Relaxed surfaces of Ge3TaSi2Na3O14 (P1)

Miller indices refer to the conventional cell with roughly a = 5.3 Å, b = 5.2 Å, c = 12.5 Å, alpha = 90.0°, beta = 100.5°, gamma = 119.2°. A slab's termination, or an adsorbate's site, needn't be the most stable one. Unless it was free, the lattice is the bulk crystal's, which may come from another functional.

A (001) slab (3 Ge, 3 Na, 14 O, 2 Si and 1 Ta atoms), relaxed in r2SCAN with the first 8 atoms held:
23
Lattice="5.0258 0 0 -2.5041 4.7206 0 0 0 25.7987" pbc="T T F"
Ta 2.605 1.201 10.98
O -0.891 2.202 11.634
O 0.666 4.387 12.165
O 1.547 1.907 12.62
Si 0.238 2.872 12.574
Na -2.207 4.526 13.237
O -0.515 2.975 14.026
Na 2.865 1.429 14.728
Na 2.247 1.138 7.799
O -1.908 4.333 7.944
Si 2.529 4.261 9.394
O 3.62 0.402 9.558
O 2.131 2.718 9.889
O 1.008 0.184 10.552
O 1.601 4.316 15.369
Ge 0.215 3.264 15.649
O 0.944 1.695 16.036
O -1.092 3.924 16.488
Ge 4.899 0.052 17.094
O 3.539 1.31 17.192
Ge 1.956 1.758 17.675
O 1.647 3.429 17.999
O 0.827 0.748 18.482
